Relaxed surfaces of WSi (P213)

Miller indices refer to the conventional cell with roughly a = 4.8 Å. A slab's termination, or an adsorbate's site, needn't be the most stable one. Unless it was free, the lattice is the bulk crystal's, which may come from another functional.

A (110) slab (12 Si and 12 W atoms), relaxed in r2SCAN:
24
Lattice="4.8604 0 0 0 6.8737 0 0 0 24.675" pbc="T T F"
Si 2.038 0.574 7.237
Si 0.707 5.624 7.973
W 4.435 0.988 8.206
W 3.098 5.266 8.842
W 0.561 3.403 9.1
Si 3.063 2.783 9.53
W 1.685 0.778 9.802
Si 4.071 0.024 10.477
Si 1.663 5.133 10.813
W 4.167 4.313 11.422
Si 0.747 2.37 11.555
W 3.092 1.761 12.242
W 0.662 6.831 12.433
Si 3.177 6.222 13.12
W 1.737 4.279 13.253
Si 4.093 3.459 13.862
Si 1.641 1.695 14.198
W 4.115 0.94 14.872
Si 0.632 5.809 15.145
W 2.991 5.189 15.575
W 0.668 3.326 15.833
W 2.005 0.731 16.469
Si 3.138 2.968 16.702
Si 4.468 1.144 17.438

A (100) slab (12 Si and 12 W atoms), relaxed in r2SCAN:
24
Lattice="4.8604 0 0 0 4.8604 0 0 0 27.9929" pbc="T T F"
Si 0.804 2.003 7.41
W 1.696 4.447 7.635
Si 4.078 3.986 8.232
W 3.186 1.652 8.5
W 0.624 0.573 9.726
Si 1.712 3.09 9.886
Si 3.181 0.722 10.84
W 4.211 3.124 10.931
W 1.755 4.187 12.235
Si 0.72 1.653 12.303
W 3.085 1.756 13.315
Si 4.112 4.116 13.277
W 0.654 0.674 14.678
Si 1.682 3.175 14.716
Si 3.15 0.777 15.689
W 4.186 3.104 15.758
W 1.78 4.166 17.062
Si 0.751 1.709 17.152
Si 4.142 4.201 18.107
W 3.054 1.858 18.266
W 0.756 0.778 19.493
Si 1.648 3.305 19.761
W 4.127 2.843 20.358
Si 3.235 0.428 20.583

A (210) slab (20 Si and 20 W atoms), relaxed in r2SCAN:
40
Lattice="4.8604 0 0 0 10.8682 0 0 0 24.0967" pbc="T T F"
Si 0.632 8.682 7.433
Si 1.893 0.777 7.544
Si 4.026 2.548 7.542
Si 3.263 5.343 7.589
W 1.678 3.432 7.704
W 0.754 6.19 7.787
W 3.086 7.831 8.033
W 4.28 10.774 8.108
W 1.799 9.933 9.504
W 0.553 1.898 9.579
Si 0.744 4.457 9.732
Si 1.66 7.278 9.897
W 3.157 3.569 9.958
Si 4.157 9.079 9.954
Si 3.089 1.016 10.188
W 4.122 6.334 10.157
Si 0.731 0.067 11.652
W 1.792 5.641 11.804
Si 1.694 2.955 11.903
W 0.626 8.376 11.882
Si 4.125 4.653 12.193
W 3.056 10.1 12.214
W 4.222 1.966 12.292
Si 3.161 7.54 12.445
W 1.692 1.274 13.94
Si 0.659 6.592 13.909
W 0.726 4.039 14.139
Si 1.727 9.397 14.143
Si 4.09 0.329 14.2
Si 3.175 3.151 14.365
W 2.984 5.709 14.517
W 4.23 8.543 14.593
W 1.85 7.702 15.989
W 0.656 10.645 16.063
W 3.184 1.418 16.31
W 4.108 4.176 16.393
Si 0.833 2.265 16.508
Si 1.596 5.06 16.555
Si 4.323 6.831 16.553
Si 3.062 9.794 16.664

A (111) slab (16 Si and 16 W atoms), relaxed in r2SCAN with the first 14 atoms held:
32
Lattice="6.8737 0 0 3.4368 5.9528 0 0 0 25.5911" pbc="T T F"
W 2.658 0.45 11.075
W 5.155 2.077 11.075
W 2.498 3.426 11.075
Si 7.545 1.597 11.886
Si 4.484 4.573 11.886
Si 8.592 5.736 11.886
W 6.874 3.969 12.609
Si 3.437 1.984 12.982
W 1.718 0.092 13.881
W 5.934 1.442 13.881
W 2.658 4.418 13.881
Si 7.921 2.589 14.692
Si 5.155 3.752 14.692
Si 7.545 5.565 14.692
Si 0 0 7.325
W 6.231 2.365 8.389
W 8.583 4.214 8.389
W 5.806 5.326 8.389
Si 4.439 0.611 9.045
Si 1.747 1.803 9.045
Si 4.125 3.539 9.045
W 0 0 9.857
Si 6.874 3.969 10.2
W 3.437 1.984 15.447
Si 0 0 15.659
W 6.126 2.43 16.688
W 8.579 4.091 16.688
W 5.915 5.385 16.688
Si 4.506 0.572 17.478
Si 1.679 1.764 17.478
Si 4.125 3.617 17.478
W 0 0 17.938

A (201) slab (20 Si and 20 W atoms), relaxed in r2SCAN:
40
Lattice="4.8604 0 0 0 10.8682 0 0 0 26.8822" pbc="T T F"
Si 1.674 1.883 7.548
W 4.091 2.107 8.438
W 0.748 4.265 8.611
Si 0.672 0.092 8.888
Si 3.199 4.452 9.263
Si 1.798 6.707 9.474
W 3.165 10.663 9.877
W 1.811 2.499 10.103
W 4.305 6.361 10.412
W 0.624 9.008 10.469
Si 4.147 1.88 10.908
Si 0.699 4.453 11.233
Si 3.113 8.546 11.201
Si 1.63 0.291 11.715
W 3.076 4.015 12.063
W 1.774 6.696 12.108
W 4.121 10.654 12.566
W 0.668 2.42 12.821
Si 4.108 6.201 12.946
Si 0.74 8.805 13.118
Si 3.171 2.063 13.764
Si 1.678 4.667 13.936
W 3.098 8.448 14.061
W 1.69 0.214 14.316
W 4.204 4.172 14.774
W 0.646 6.853 14.819
Si 4.06 10.577 15.167
Si 3.129 6.415 15.65
Si 0.683 2.322 15.682
Si 1.716 8.988 15.974
W 3.054 1.861 16.413
W 1.875 4.507 16.47
W 4.242 8.37 16.779
W 0.735 0.205 17.006
Si 4.229 4.162 17.408
Si 0.769 6.417 17.619
Si 3.102 10.776 17.994
W 3.178 6.603 18.272
W 1.66 8.761 18.445
Si 4.104 8.985 19.334

A (211) slab (24 Si and 24 W atoms), relaxed in r2SCAN with the first 16 atoms held:
48
Lattice="6.8737 0 0 0 8.4185 0 0 0 25.808" pbc="T T F"
W 6.095 8.035 11.339
Si 4.484 6.04 11.493
Si 3.437 3.234 11.664
W 1.718 1.15 11.881
Si 1.718 7.136 11.881
W 0 5.229 11.973
W 5.934 2.423 12.331
Si 4.108 0.427 12.485
W 2.658 5.229 13.323
Si 1.047 3.234 13.477
Si 0 0.427 13.648
Si 5.155 4.33 13.865
W 5.155 6.763 13.865
W 3.437 2.423 13.958
W 2.498 8.035 14.315
Si 0.671 6.04 14.47
Si 3.55 0.196 7.591
Si 4.46 2.964 7.594
W 6.153 4.906 7.627
Si 1.772 4.325 7.818
W 1.63 6.816 7.997
W 0.105 2.404 8.184
Si 4.088 6.119 8.311
W 5.972 7.983 8.412
W 2.627 2.426 9.276
Si 1.102 0.406 9.506
Si 0.034 6.073 9.723
Si 5.153 1.541 9.857
W 5.18 4.038 9.855
W 3.466 8.009 10.033
W 2.537 5.266 10.293
Si 0.688 3.24 10.553
W 6.104 2.405 15.241
Si 4.519 0.427 15.388
Si 3.447 6.09 15.608
Si 1.658 1.536 15.759
W 1.75 3.967 15.896
W 6.87 7.961 16.073
Si 4.165 3.206 16.417
W 5.971 5.229 16.361
W 2.517 8.112 17.213
Si 1.094 6.03 17.539
Si 6.87 3.09 17.644
W 5.028 1.145 17.71
W 3.377 5.089 17.746
Si 4.923 7.124 17.796
W 2.604 2.306 18.101
Si 0.532 0.79 18.411

A (221) slab (28 Si and 28 W atoms), relaxed in r2SCAN with the first 20 atoms held:
56
Lattice="6.8737 0 0 3.4368 10.3105 0 0 0 25.7892" pbc="T T F"
W 5.155 0.367 10.978
Si 4.484 2.989 11.078
Si 6.874 6.525 11.218
W 6.095 9.111 11.42
Si 0.671 0.125 11.889
W 6.874 2.604 11.939
W 2.498 6.247 12.23
Si 8.592 8.691 12.382
W 5.155 4.949 12.598
Si 4.484 7.572 12.699
Si 3.437 0.797 12.838
W 2.658 3.383 13.04
Si 7.545 4.708 13.509
W 6.874 7.187 13.559
W 5.934 0.519 13.851
Si 5.155 2.963 14.002
W 5.155 9.531 14.218
Si 1.047 1.844 14.319
Si 3.437 5.379 14.458
W 2.658 7.966 14.661
W 5.826 3.031 7.69
Si 7.963 4.274 7.739
Si 4.828 5.499 7.736
W 1.585 1.733 7.948
Si 3.261 7.745 7.899
W 9.691 10.307 8.257
Si 4.099 1.22 8.418
W 3.344 3.668 8.758
Si 5.256 9.811 8.965
W 5.854 7.403 9.149
Si 7.968 8.696 9.296
W 8.633 6.105 9.39
Si 6.805 1.926 9.681
W 6.17 4.509 9.743
Si 4.114 5.811 10.28
W 3.478 8.355 10.319
W 2.517 1.642 10.544
Si 1.736 4.11 10.808
Si 7.539 9.313 15.144
W 3.461 1.474 15.154
W 5.897 5.176 15.411
Si 5.19 7.559 15.595
W 1.723 3.78 15.9
Si 7.957 6.332 16.017
Si 3.425 9.944 15.962
W 6.152 2.27 16.375
Si 4.138 3.671 16.634
W 3.455 6.193 16.732
W 5.845 9.616 17.132
Si 1.745 1.772 17.278
W 8.6 8.372 17.376
Si 4.517 0.576 17.454
Si 6.905 4.497 17.712
W 6.244 7.002 17.755
W 6.896 0.216 18.172
Si 4.077 8.077 18.455

A (312) slab (32 Si and 32 W atoms), relaxed in r2SCAN with the first 24 atoms held:
64
Lattice="8.4185 0 0 -2.8062 10.4997 0 0 0 25.1621" pbc="T T F"
W 2.423 5.455 10.921
Si 6.04 8.267 10.901
W -0.383 6.445 11.095
Si 4.33 3.75 11.155
W 6.763 3.75 11.155
Si 3.234 0.961 11.297
Si 0.427 2.021 11.267
W 2.423 9.85 11.45
Si 6.04 1.517 12.2
W -0.383 9.205 12.22
W 5.229 10.195 12.394
Si 1.524 7.5 12.454
W 3.957 7.5 12.454
Si 0.427 4.711 12.596
Si 6.04 5.771 12.566
W 2.423 3.1 12.749
W -0.383 2.455 13.519
Si 3.234 5.267 13.499
W 5.229 3.445 13.693
Si 1.524 0.75 13.753
W 3.957 0.75 13.753
Si 6.04 8.461 13.895
Si 3.234 9.521 13.865
W -0.383 6.85 14.048
Si 6.921 0.405 7.594
W -0.469 9.048 7.825
Si 3.146 0.844 8.226
Si -1.369 6.727 8.51
W 5.366 8.664 8.456
Si 3.1 4.954 8.58
W 2.247 9.579 8.604
Si 6.026 4.226 8.702
W 1.106 6.823 8.697
W 7.719 2.388 9
Si 0.496 4.51 9.459
W 5.196 1.608 9.555
W 2.397 2.693 9.812
Si 3.256 7.669 9.826
W -1.671 10.471 9.757
Si 7.113 0.02 9.98
Si 0.409 8.744 10.049
W 5.202 6.096 10.162
W 5.185 6.241 14.805
Si 0.439 9.02 14.781
Si 7.1 4.551 14.978
W 2.398 7.173 15.046
Si 6.042 1.69 15.103
Si 3.264 2.773 15.109
W 1.103 4.524 15.1
W 8.007 0.087 15.382
Si 0.497 2.198 16.045
W 2.397 10.033 16.13
W 2.402 0.423 16.25
W -1.67 8.333 16.282
Si 4.309 8.327 16.307
Si 3.264 5.366 16.479
W 5.307 3.781 16.619
Si 0.232 6.546 16.56
Si 6.316 6.025 17.238
W 2.399 3.142 17.263
W 6.795 1.782 17.408
W -0.269 4.094 17.396
Si 0.609 8.828 17.397
Si 4.33 1.511 17.668
